Relaxed structures: R-3m Sb(0001) on Pcca BiGaO3(001)

5 cells of Sb(0001) on 3 of BiGaO3(001), with [10-10] along [1-10]; the film is strained by +4.7% and −1.8% in the plane and −2.0% along its normal. The learned potential PET-MAD placed the film on the substrate, for up to three pairs of terminations. DFT then relaxed up to 6 Å on each side of the interface, with the rest of the substrate held and the rest of the film rigid, and the same atoms of each slab alone.

The interface (Bi24Ga24O72Sb40), relaxed in r2SCAN+rVV10:
160
Lattice="5.1431 5.4134 0 -10.2863 5.4134 0 0 0 48" pbc="T T F"
O -1.746 3.028 6.976
O -6.889 8.441 6.976
O -1.746 8.442 6.976
Bi -5.417 4.145 7.987
Bi -0.274 4.145 7.987
Bi -5.417 9.559 7.987
Ga -2.434 2.04 8.318
Ga -7.577 7.453 8.318
Ga -2.434 7.453 8.318
O 0.916 2.176 8.634
O -4.228 7.589 8.634
O 0.916 7.589 8.634
O -6.655 5.956 8.906
O -1.512 5.956 8.906
O 3.631 5.956 8.906
O -1.524 3.261 9.602
O -6.667 8.675 9.602
O -1.524 8.675 9.602
O -4.262 4.848 10.098
O 0.881 4.848 10.098
O -4.262 10.261 10.098
Bi -0.081 1.34 10.405
Bi -5.224 6.753 10.405
Bi -0.081 6.754 10.405
Ga -7.834 4.161 10.747
Ga -2.691 4.161 10.747
Ga 2.452 4.161 10.747
O -3.263 2.678 11.761
O 1.88 2.678 11.761
O -6.973 5.403 11.82
O -1.83 5.403 11.82
O 3.313 5.403 11.82
O -3.263 8.092 11.761
Ga -2.572 1.353 12.873
Ga -7.715 6.767 12.873
Ga -2.572 6.767 12.873
Bi -5.143 4.06 13.138
Bi 0 4.06 13.138
Bi -5.143 9.473 13.138
O -1.187 2.194 13.76
O -9.099 5.926 13.76
O -3.956 5.926 13.76
O 1.187 5.926 13.76
O -6.33 7.608 13.76
O -1.187 7.608 13.76
O -3.956 3.219 14.767
O 1.187 3.219 14.767
O -6.33 4.901 14.767
O -1.187 4.901 14.767
O 3.956 4.901 14.767
O -3.956 8.632 14.767
Bi 0 1.353 15.389
Bi -5.143 6.767 15.389
Bi 0 6.767 15.389
Ga -7.715 4.06 15.654
Ga -2.572 4.06 15.654
Ga 2.572 4.06 15.654
O -1.854 2.707 16.733
O -8.432 5.413 16.733
O -3.289 5.413 16.733
O 1.854 5.413 16.733
O -6.997 8.12 16.733
O -1.854 8.12 16.733
Ga -2.572 1.353 17.812
Ga -7.715 6.767 17.812
Ga -2.572 6.767 17.812
Bi -5.143 4.06 18.077
Bi 0 4.06 18.077
Bi -5.143 9.473 18.077
O -3.956 2.194 18.699
O 1.187 2.194 18.699
O -6.33 5.926 18.699
O -1.187 5.926 18.699
O 3.956 5.926 18.699
O -3.956 7.608 18.699
O -1.187 3.219 19.706
O -9.099 4.901 19.706
O -3.956 4.901 19.706
O 1.187 4.901 19.706
O -6.33 8.632 19.706
O -1.187 8.632 19.706
Bi 0 1.353 20.328
Bi -5.143 6.767 20.328
Bi 0 6.767 20.328
Ga -7.715 4.06 20.593
Ga -2.572 4.06 20.593
Ga 2.572 4.06 20.593
O -3.306 2.689 21.637
O 1.822 2.687 21.633
O -3.33 8.117 21.638
O -7.03 5.385 21.707
O -1.894 5.39 21.7
O 3.257 5.366 21.723
Ga -2.473 1.448 22.72
Ga -7.611 6.865 22.721
Ga -2.479 6.868 22.707
Bi 0.057 4.025 23.03
Bi -5.099 9.482 23.028
Bi -5.079 4.065 23.06
O -0.904 2.13 23.384
O -6.049 7.586 23.361
O -0.913 7.566 23.361
O 1.495 5.951 23.839
O -8.758 5.939 23.863
O -3.642 5.965 23.851
O 1.49 3.231 24.513
O -3.658 8.634 24.516
O -3.656 3.259 24.565
O -6.077 4.881 24.805
O -0.949 4.892 24.783
O 4.196 4.885 24.823
Ga -7.859 4.704 25.113
Ga 2.393 4.731 25.102
Ga -2.744 4.759 25.127
Bi 0.157 6.84 25.441
Bi 0.247 1.426 25.486
Bi -4.873 6.943 25.48
O -8.592 5.605 26.49
O 1.639 5.666 26.453
O -3.331 5.83 26.471
Sb -5.127 4.352 28.421
Sb -1.975 1.176 28.47
Sb 2.088 2.342 28.48
Sb -0.987 5.498 28.508
Sb -4.071 8.776 28.463
Sb -2.733 3.68 29.949
Sb -5.779 6.901 29.903
Sb 0.418 0.453 29.981
Sb 1.428 4.793 29.989
Sb -1.697 7.98 29.971
Sb -0.276 2.819 32.213
Sb -7.491 4.978 32.206
Sb -3.378 6.059 32.204
Sb 0.737 7.156 32.215
Sb -6.452 9.316 32.205
Sb -5.09 4.229 33.685
Sb -0.976 5.312 33.685
Sb 3.139 6.395 33.685
Sb -8.176 7.477 33.685
Sb -4.062 8.56 33.685
Sb -2.691 3.526 35.9
Sb 1.424 4.609 35.9
Sb -9.891 5.692 35.9
Sb -5.776 6.774 35.9
Sb -1.662 7.857 35.9
Sb -0.286 2.763 37.361
Sb -7.486 4.928 37.361
Sb -3.372 6.011 37.361
Sb 0.743 7.094 37.361
Sb -6.458 9.259 37.361
Sb -5.074 4.114 39.663
Sb -0.96 5.197 39.663
Sb 3.155 6.28 39.663
Sb -8.16 7.362 39.663
Sb -4.046 8.445 39.663
Sb -2.67 3.358 41.136
Sb 1.445 4.441 41.136
Sb -9.87 5.524 41.136
Sb -5.756 6.606 41.136
Sb -1.641 7.689 41.136

The strained slab of R-3m Sb(0001) alone (Sb40), relaxed in r2SCAN+rVV10:
40
Lattice="5.1431 5.4134 0 -10.2863 5.4134 0 0 0 25.92" pbc="T T F"
Sb 2.023 2.178 6.612
Sb -5.178 4.343 6.612
Sb -1.063 5.426 6.612
Sb 3.052 6.508 6.612
Sb -4.149 8.674 6.612
Sb 0.306 0.342 8.106
Sb -2.779 3.59 8.106
Sb 1.335 4.672 8.106
Sb -5.865 6.838 8.106
Sb -1.751 7.92 8.106
Sb -0.363 2.763 10.378
Sb -7.564 4.928 10.378
Sb -3.449 6.011 10.378
Sb 0.665 7.093 10.378
Sb -6.535 9.259 10.378
Sb -5.166 4.17 11.852
Sb -1.052 5.253 11.852
Sb 3.063 6.336 11.852
Sb -8.252 7.418 11.852
Sb -4.138 8.501 11.852
Sb -2.767 3.468 14.067
Sb 1.348 4.55 14.067
Sb -9.967 5.633 14.067
Sb -5.852 6.715 14.067
Sb -1.738 7.798 14.067
Sb -0.362 2.705 15.528
Sb -7.562 4.87 15.528
Sb -3.448 5.953 15.528
Sb 0.667 7.035 15.528
Sb -6.534 9.201 15.528
Sb -5.15 4.055 17.83
Sb -1.036 5.138 17.83
Sb 3.079 6.221 17.83
Sb -8.236 7.303 17.83
Sb -4.122 8.386 17.83
Sb -2.746 3.3 19.302
Sb 1.369 4.382 19.302
Sb -9.946 5.465 19.302
Sb -5.832 6.548 19.302
Sb -1.717 7.63 19.302
